Relaxed structures from a DFT study of AlH(CH3)2 adsorbed on Al/Sc-terminated Al3Sc(111) precovered with 16.4 Al per nm²

They can include metastable forms and reference structures, such as a clean host or a free molecule. Learned potentials proposed many of the starting structures, and made any amorphous part.

A slab (Al68C2H7Sc16), relaxed in rev-vdW-DF2 with the first 32 atoms held:
93
Lattice="11.5808 0 0 -5.7904 10.0292 0 0 0 27.5" pbc="T T F"
Sc 0 0 6
Al 2.895 0 6
Sc 5.79 0 6
Al 8.686 0 6
Al -1.448 2.507 6
Al 1.448 2.507 6
Al 4.343 2.507 6
Al 7.238 2.507 6
Sc -2.895 5.015 6
Al 0 5.015 6
Sc 2.895 5.015 6
Al 5.79 5.015 6
Al -4.343 7.522 6
Al -1.448 7.522 6
Al 1.448 7.522 6
Al 4.343 7.522 6
Al 1.448 0.836 8.364
Al 4.343 0.836 8.364
Al 7.238 0.836 8.364
Al 10.133 0.836 8.364
Sc 0 3.343 8.364
Al 2.895 3.343 8.364
Sc 5.79 3.343 8.364
Al 8.686 3.343 8.364
Al -1.448 5.85 8.364
Al 1.448 5.85 8.364
Al 4.343 5.85 8.364
Al 7.238 5.85 8.364
Sc -2.895 8.358 8.364
Al 0 8.358 8.364
Sc 2.895 8.358 8.364
Al 5.79 8.358 8.364
Al -0.004 1.688 10.713
Al 5.792 1.7 10.733
Al 1.428 4.172 10.729
Al 4.344 4.173 10.734
Sc -0.007 6.696 10.715
Al 2.895 6.684 10.722
Al -4.345 9.188 10.718
Al -1.462 9.196 10.698
Al 1.456 9.197 10.688
Al 4.33 9.192 10.734
Sc 2.901 1.673 10.775
Sc 8.684 1.674 10.774
Al -1.477 4.199 10.787
Al 7.249 4.193 10.807
Al -2.918 6.672 10.782
Sc 5.776 6.689 10.763
Sc 0.006 0.038 13.019
Sc 2.873 4.992 13.043
Al 1.482 7.498 13.027
Sc 0.029 10.001 12.984
Al 1.435 2.5 13.134
Al 0.003 5.048 13.115
Al 5.733 4.988 13.148
Al -1.482 7.559 13.064
Al -2.872 10.004 13.112
Al -1.431 2.542 13.165
Al 7.241 2.47 13.2
Al 4.371 7.53 13.241
Al -4.327 7.582 13.165
Al 2.889 9.993 13.164
Al 4.346 2.499 13.285
Sc 8.664 5.039 13.384
Al -1.355 9.44 15.426
Al -0.254 1.596 15.482
Al 1.48 5.884 15.49
Al 6.562 6.288 15.486
Al 1.177 8.48 15.473
Al 2.101 0.566 15.629
Al 6.709 1.05 15.597
Al 6.56 3.709 15.579
Al -1.179 6.765 15.554
Al 5.88 8.821 15.629
Al 8.879 2.606 15.719
Al 1.952 3.26 15.669
Al -0.626 4.219 15.69
Al 4.171 4.788 15.681
Al 3.435 9.975 15.869
Al 3.73 7.307 15.963
Al 4.337 2.12 16.154
Al -3.313 8.033 16.681
Al 8.624 5.079 16.775
H -3.17 8.078 18.365
H -0.353 6.921 19.036
Al -2.901 6.434 19.088
H 6.13 6.29 19.52
C -1.069 6.581 19.802
C 7.033 6.176 20.14
H -0.714 5.606 20.172
H 7.006 5.165 20.578
H -1.025 7.292 20.643
H 6.97 6.9 20.968

A slab (Al68C2H7Sc16), relaxed in rev-vdW-DF2 with the first 32 atoms held:
93
Lattice="11.5808 0 0 -5.7904 10.0292 0 0 0 27.5" pbc="T T F"
Sc 0 0 6
Al 2.895 0 6
Sc 5.79 0 6
Al 8.686 0 6
Al -1.448 2.507 6
Al 1.448 2.507 6
Al 4.343 2.507 6
Al 7.238 2.507 6
Sc -2.895 5.015 6
Al 0 5.015 6
Sc 2.895 5.015 6
Al 5.79 5.015 6
Al -4.343 7.522 6
Al -1.448 7.522 6
Al 1.448 7.522 6
Al 4.343 7.522 6
Al 1.448 0.836 8.364
Al 4.343 0.836 8.364
Al 7.238 0.836 8.364
Al 10.133 0.836 8.364
Sc 0 3.343 8.364
Al 2.895 3.343 8.364
Sc 5.79 3.343 8.364
Al 8.686 3.343 8.364
Al -1.448 5.85 8.364
Al 1.448 5.85 8.364
Al 4.343 5.85 8.364
Al 7.238 5.85 8.364
Sc -2.895 8.358 8.364
Al 0 8.358 8.364
Sc 2.895 8.358 8.364
Al 5.79 8.358 8.364
Al -0.006 1.684 10.711
Al 5.791 1.704 10.735
Al 1.423 4.179 10.732
Al 4.349 4.174 10.736
Sc -0.009 6.697 10.726
Al 2.894 6.685 10.722
Al -4.35 9.19 10.723
Al -1.462 9.197 10.703
Al 1.452 9.195 10.686
Al 4.334 9.186 10.738
Sc 2.893 1.672 10.775
Sc 8.685 1.673 10.756
Al -1.476 4.203 10.791
Al 7.258 4.195 10.794
Al -2.917 6.675 10.788
Sc 5.779 6.687 10.765
Sc 0.007 0.05 13.041
Sc 2.882 4.996 13.04
Al 1.485 7.499 13.034
Sc 0.033 10.015 12.984
Al -1.434 2.548 13.142
Al 1.428 2.519 13.116
Al 5.749 4.994 13.147
Al -1.486 7.574 13.088
Al -2.866 10.01 13.136
Al 2.887 9.995 13.117
Al 4.353 2.511 13.241
Al 7.25 2.486 13.183
Al 0.002 5.039 13.16
Al -4.324 7.582 13.158
Al 4.379 7.529 13.272
Sc -2.907 5.044 13.379
Al -1.318 9.451 15.437
Al -0.187 1.667 15.453
Al 1.544 5.936 15.503
Al 6.646 6.318 15.526
Al 1.225 8.519 15.471
Al 6.783 1.083 15.577
Al 2.035 3.321 15.608
Al 6.634 3.748 15.606
Al 4.243 4.861 15.636
Al -1.13 6.772 15.582
Al 5.94 8.834 15.597
Al 2.156 0.61 15.688
Al 8.952 2.676 15.705
Al 3.517 10.023 15.762
Al -0.536 4.266 15.871
Al 3.771 7.368 16.044
Al 4.409 2.159 16.056
Al -3.248 8.014 16.727
Al -2.907 5.131 16.832
Al 1.537 0.07 18.348
H -3.376 8.519 18.349
H 5.114 8.773 18.807
H 10.62 0.496 18.894
H 3.827 1.196 18.922
H 2.485 2.345 19.145
C 5.553 9.728 19.131
C 2.787 1.292 19.271
H 5.66 9.696 20.229
H 2.775 1.07 20.352

A slab (Al68C2H7Sc16), relaxed in rev-vdW-DF2 with the first 32 atoms held:
93
Lattice="11.5808 0 0 -5.7904 10.0292 0 0 0 27.5" pbc="T T F"
Sc 0 0 6
Al 2.895 0 6
Sc 5.79 0 6
Al 8.686 0 6
Al -1.448 2.507 6
Al 1.448 2.507 6
Al 4.343 2.507 6
Al 7.238 2.507 6
Sc -2.895 5.015 6
Al 0 5.015 6
Sc 2.895 5.015 6
Al 5.79 5.015 6
Al -4.343 7.522 6
Al -1.448 7.522 6
Al 1.448 7.522 6
Al 4.343 7.522 6
Al 1.448 0.836 8.364
Al 4.343 0.836 8.364
Al 7.238 0.836 8.364
Al 10.133 0.836 8.364
Sc 0 3.343 8.364
Al 2.895 3.343 8.364
Sc 5.79 3.343 8.364
Al 8.686 3.343 8.364
Al -1.448 5.85 8.364
Al 1.448 5.85 8.364
Al 4.343 5.85 8.364
Al 7.238 5.85 8.364
Sc -2.895 8.358 8.364
Al 0 8.358 8.364
Sc 2.895 8.358 8.364
Al 5.79 8.358 8.364
Al 5.774 1.664 10.743
Sc 8.667 1.675 10.727
Al -1.458 4.186 10.722
Al 1.426 4.174 10.721
Al 4.337 4.175 10.706
Al 7.218 4.177 10.749
Al -2.894 6.7 10.729
Al 2.901 6.719 10.727
Al -1.455 9.201 10.749
Al 1.438 9.203 10.733
Al -0.017 1.676 10.791
Sc 2.868 1.691 10.76
Sc 0.015 6.699 10.751
Sc 5.79 6.678 10.753
Al -4.375 9.215 10.768
Al 4.355 9.205 10.759
Sc 2.905 5.02 13.007
Al 2.882 9.972 13.04
Al 2.906 0.01 13.075
Al 4.358 2.516 13.097
Al 10.063 2.532 13.072
Sc -2.912 5.045 13.063
Al 0.017 4.979 13.078
Al -1.449 7.502 13.127
Al 4.344 7.541 13.128
Al -4.338 7.553 13.12
Sc 0.002 10.011 13.146
Al 7.215 2.541 13.161
Al 5.774 5.01 13.194
Al 1.456 7.491 13.19
Sc 11.552 0.04 13.333
Al 1.468 2.534 13.301
Al -1.11 5.512 15.436
Al 3.087 6.671 15.447
Al 9.396 0.714 15.49
Al 4.233 0.936 15.465
Al -0.364 2.57 15.51
Al 8.701 3.415 15.515
Al 3.984 3.766 15.468
Al 1.414 4.583 15.481
Al -3.488 6.651 15.548
Al 1.543 8.997 15.495
Al -3.751 9.318 15.488
Al 5.622 7.768 15.56
Al 6.782 1.65 15.727
Al -1.208 8.288 15.671
Al 6.39 4.659 15.944
Al 2.016 2.001 16.304
Al 0.027 0.221 16.844
Al 0.704 6.808 17.021
Al 3.684 8.639 17.212
Al -0.064 9.954 17.461
H 3.137 8.395 18.694
C 0.508 6.49 18.965
H 0.676 5.42 19.169
H -0.504 6.749 19.313
C 5.6 0.004 19.427
H 1.238 7.07 19.547
H 5.387 1.037 19.743
H -0.996 9.383 19.801
H 0.755 9.716 19.89

A slab (Al68C2H7Sc16), relaxed in rev-vdW-DF2 with the first 32 atoms held:
93
Lattice="11.5808 0 0 -5.7904 10.0292 0 0 0 27.5" pbc="T T F"
Sc 0 0 6
Al 2.895 0 6
Sc 5.79 0 6
Al 8.686 0 6
Al -1.448 2.507 6
Al 1.448 2.507 6
Al 4.343 2.507 6
Al 7.238 2.507 6
Sc -2.895 5.015 6
Al 0 5.015 6
Sc 2.895 5.015 6
Al 5.79 5.015 6
Al -4.343 7.522 6
Al -1.448 7.522 6
Al 1.448 7.522 6
Al 4.343 7.522 6
Al 1.448 0.836 8.364
Al 4.343 0.836 8.364
Al 7.238 0.836 8.364
Al 10.133 0.836 8.364
Sc 0 3.343 8.364
Al 2.895 3.343 8.364
Sc 5.79 3.343 8.364
Al 8.686 3.343 8.364
Al -1.448 5.85 8.364
Al 1.448 5.85 8.364
Al 4.343 5.85 8.364
Al 7.238 5.85 8.364
Sc -2.895 8.358 8.364
Al 0 8.358 8.364
Sc 2.895 8.358 8.364
Al 5.79 8.358 8.364
Al 5.77 1.665 10.737
Sc 8.666 1.67 10.734
Al -1.456 4.181 10.715
Al 1.425 4.169 10.718
Al 4.341 4.171 10.709
Al 7.215 4.174 10.739
Al -2.897 6.706 10.721
Sc 0.008 6.694 10.745
Al 2.9 6.718 10.723
Sc 5.788 6.673 10.748
Al 1.445 9.192 10.737
Al -0.019 1.666 10.809
Sc 2.869 1.688 10.762
Al -4.383 9.217 10.783
Al -1.469 9.199 10.753
Al 4.349 9.197 10.777
Sc 2.903 5.001 13.002
Sc -2.903 5.05 13.032
Al 2.888 0.018 13.114
Al 4.349 2.512 13.126
Al 7.229 2.546 13.127
Al 10.058 2.537 13.073
Al 0.01 4.971 13.079
Al -1.458 7.507 13.13
Al 4.345 7.53 13.125
Al -4.34 7.551 13.111
Sc -0.018 10.024 13.118
Al 2.863 9.974 13.088
Al 5.782 5.016 13.204
Al 1.447 7.487 13.165
Al 1.453 2.532 13.316
Sc 11.539 0.044 13.416
Al 3.092 6.629 15.382
Al 4.218 0.899 15.509
Al 8.553 3.521 15.523
Al 3.936 3.705 15.525
Al 1.389 4.562 15.49
Al -1.101 5.462 15.473
Al -3.471 6.593 15.505
Al 1.44 9.016 15.469
Al 9.228 0.802 15.563
Al 6.647 1.745 15.645
Al -0.477 2.619 15.555
Al 5.633 7.701 15.56
Al -3.704 9.264 15.599
Al -1.163 8.236 15.68
Al 6.233 4.799 16.038
Al 1.93 1.954 16.253
Al -0.063 0.187 16.784
Al 0.733 6.81 16.987
Al 3.597 8.59 17.115
H 3.154 8.359 18.7
H 0.517 9.922 19.244
Al 1.619 7.576 19.345
H 3.086 5.503 19.879
C 0.674 9.168 20.032
H -0.32 8.89 20.419
C 2.423 6.161 20.462
H 1.637 5.527 20.901
H 1.228 9.648 20.855
H 3.01 6.585 21.293

A slab (Al68C2H7Sc16), relaxed in rev-vdW-DF2 with the first 32 atoms held:
93
Lattice="11.5808 0 0 -5.7904 10.0292 0 0 0 27.5" pbc="T T F"
Sc 0 0 6
Al 2.895 0 6
Sc 5.79 0 6
Al 8.686 0 6
Al -1.448 2.507 6
Al 1.448 2.507 6
Al 4.343 2.507 6
Al 7.238 2.507 6
Sc -2.895 5.015 6
Al 0 5.015 6
Sc 2.895 5.015 6
Al 5.79 5.015 6
Al -4.343 7.522 6
Al -1.448 7.522 6
Al 1.448 7.522 6
Al 4.343 7.522 6
Al 1.448 0.836 8.364
Al 4.343 0.836 8.364
Al 7.238 0.836 8.364
Al 10.133 0.836 8.364
Sc 0 3.343 8.364
Al 2.895 3.343 8.364
Sc 5.79 3.343 8.364
Al 8.686 3.343 8.364
Al -1.448 5.85 8.364
Al 1.448 5.85 8.364
Al 4.343 5.85 8.364
Al 7.238 5.85 8.364
Sc -2.895 8.358 8.364
Al 0 8.358 8.364
Sc 2.895 8.358 8.364
Al 5.79 8.358 8.364
Al 5.774 1.657 10.745
Sc 8.665 1.669 10.731
Al -1.451 4.18 10.709
Al 1.431 4.172 10.71
Al 4.338 4.173 10.715
Al 7.221 4.171 10.736
Al -2.9 6.709 10.715
Al 2.903 6.708 10.716
Al 1.446 9.193 10.747
Al -0.019 1.667 10.813
Sc 2.869 1.687 10.751
Sc 0.009 6.692 10.753
Sc 5.793 6.659 10.752
Al -4.381 9.214 10.777
Al -1.462 9.199 10.76
Al 4.358 9.2 10.773
Sc 2.893 5.016 13.014
Sc -2.893 5.06 13.013
Al 2.895 0.019 13.1
Al 4.353 2.513 13.086
Al 10.056 2.535 13.074
Al 7.24 2.553 13.128
Al 0.008 4.959 13.061
Al -1.458 7.511 13.131
Al 4.354 7.542 13.082
Al -4.329 7.561 13.085
Al 2.875 9.964 13.106
Al 1.433 7.505 13.191
Sc -0.004 10.024 13.152
Al 1.463 2.538 13.317
Al 5.787 5.029 13.306
Sc -0.03 0.053 13.416
Al 3.021 6.704 15.318
Al -1.088 5.481 15.43
Al 4.203 0.954 15.473
Al -0.468 2.66 15.535
Al 8.527 3.573 15.521
Al 3.953 3.739 15.459
Al 1.423 4.585 15.509
Al -3.436 6.632 15.479
Al 5.656 7.715 15.492
Al 9.233 0.862 15.58
Al 1.473 9.03 15.597
Al -3.689 9.296 15.6
Al 6.639 1.786 15.651
Al -1.133 8.286 15.658
Al 6.22 4.902 16.162
Al 1.937 1.99 16.278
Al -0.044 0.218 16.796
Al 0.689 6.796 17.032
Al 3.725 8.571 17.114
Al 3.861 5.706 17.614
H 3.598 7.537 18.416
C 0.404 6.685 18.992
H 3.869 3.77 19.304
H 0.334 5.636 19.32
H -0.539 7.188 19.257
C 3.75 4.86 19.393
H 1.217 7.168 19.554
H 2.787 5.072 19.881
H 4.553 5.242 20.044

A slab (Al67Sc16), relaxed in rev-vdW-DF2 with the first 32 atoms held:
83
Lattice="11.5808 0 0 -5.7904 10.0292 0 0 0 27.5" pbc="T T F"
Sc 0 0 6
Al 2.895 0 6
Sc 5.79 0 6
Al 8.686 0 6
Al -1.448 2.507 6
Al 1.448 2.507 6
Al 4.343 2.507 6
Al 7.238 2.507 6
Sc -2.895 5.015 6
Al 0 5.015 6
Sc 2.895 5.015 6
Al 5.79 5.015 6
Al -4.343 7.522 6
Al -1.448 7.522 6
Al 1.448 7.522 6
Al 4.343 7.522 6
Al 1.448 0.836 8.364
Al 4.343 0.836 8.364
Al 7.238 0.836 8.364
Al 10.133 0.836 8.364
Sc 0 3.343 8.364
Al 2.895 3.343 8.364
Sc 5.79 3.343 8.364
Al 8.686 3.343 8.364
Al -1.448 5.85 8.364
Al 1.448 5.85 8.364
Al 4.343 5.85 8.364
Al 7.238 5.85 8.364
Sc -2.895 8.358 8.364
Al 0 8.358 8.364
Sc 2.895 8.358 8.364
Al 5.79 8.358 8.364
Al -0.003 1.704 10.72
Sc 2.905 1.673 10.748
Al 5.788 1.687 10.733
Al -1.472 4.196 10.75
Sc -0.006 6.696 10.745
Sc 5.786 6.698 10.737
Al -4.352 9.197 10.71
Al -1.453 9.185 10.698
Al 1.457 9.188 10.715
Al 4.323 9.2 10.731
Sc 8.677 1.671 10.774
Al 1.452 4.189 10.768
Al 4.325 4.19 10.756
Al 7.245 4.182 10.752
Al -2.907 6.684 10.766
Al 2.895 6.673 10.758
Sc -0.001 0.058 12.999
Al 5.78 5.001 13.031
Sc -0.009 9.973 12.998
Al -1.447 2.545 13.12
Al 1.456 2.499 13.14
Al 0.001 5.009 13.113
Al 1.478 7.515 13.109
Al -2.912 9.995 13.051
Al 4.351 2.477 13.223
Al 7.195 2.464 13.177
Sc 2.897 5.009 13.222
Sc 8.672 5.017 13.209
Al -1.474 7.53 13.164
Al 7.208 7.543 13.19
Al 4.363 7.574 13.158
Al 8.682 0.001 13.276
Al 1.669 0.545 15.434
Al 5.884 3.727 15.397
Al -1.69 9.479 15.432
Al -0.788 1.535 15.534
Al 5.634 6.256 15.522
Al 0.746 8.465 15.534
Al 6.266 1.111 15.645
Al -1.113 4.21 15.562
Al 1.083 5.796 15.585
Al 3.191 7.295 15.631
Al 5.287 8.887 15.606
Al 8.351 2.707 15.696
Al 1.405 3.2 15.768
Al -1.415 6.805 15.817
Al -3.849 7.85 15.938
Al 3.82 2.14 16.058
Al 2.879 10.022 16.149
Al 8.076 5.217 16.426
Al 3.473 4.788 16.465
